Relaxed crystal structures

Zr3O (R-3c), relaxed in PBEsol:
{"group": "R-3c", "cell": {"a": 5.592, "c": 15.449}, "sites": [["Zr", "18e", 0.341, 0, 0.25], ["O", "6b", 0, 0, 0]]}
